Relaxed crystal structures

NiSn(BO3)2 (R-3), relaxed in HSE06:
{"group": "R-3", "cell": {"a": 4.697, "c": 14.85}, "sites": [["Ni", "3a", 0, 0, 0], ["Sn", "3b", 0, 0, 0.5], ["B", "6c", 0, 0, 0.2492], ["O", "18f", -0.0024, 0.2911, 0.7511]]}

Hg2NiTeO6 (R-3), relaxed in HSE06:
{"group": "R-3", "cell": {"a": 5.474, "c": 13.692}, "sites": [["Hg", "6c", 0, 0, 0.2502], ["Ni", "3a", 0, 0, 0], ["Te", "3b", 0, 0, 0.5], ["O", "18f", 0.0187, 0.4129, 0.2476]]}

La2NiMnO6 (R-3), relaxed in HSE06:
{"group": "R-3", "cell": {"a": 5.505, "c": 13.169}, "sites": [["La", "6c", 0, 0, 0.2502], ["Ni", "3a", 0, 0, 0], ["Mn", "3b", 0, 0, 0.5], ["O", "18f", 0.0147, 0.4458, 0.248]]}

PbNi(BO3)2 (R-3), relaxed in HSE06:
{"group": "R-3", "cell": {"a": 4.769, "c": 15.18}, "sites": [["Pb", "3a", 0, 0, 0], ["Ni", "3b", 0, 0, 0.5], ["B", "6c", 0, 0, 0.2483], ["O", "18f", 0.0116, 0.2935, 0.2488]]}

Sr2NiTeO6 (P-1), relaxed in HSE06:
{"group": "P-1", "cell": {"a": 5.572, "b": 5.578, "c": 5.58, "alpha": 60.28, "beta": 60.15, "gamma": 89.77}, "sites": [["Sr", "2i", 0.2469, 0.7472, 0.5023], ["Ni", "1a", 0, 0, 0], ["Te", "1e", 0.5, 0.5, 0], ["O", "2i", 0.2274, 0.297, 0.996], ["O", "2i", 0.2366, 0.2861, 0.479], ["O", "2i", 0.3167, 0.7959, 0.9546]]}
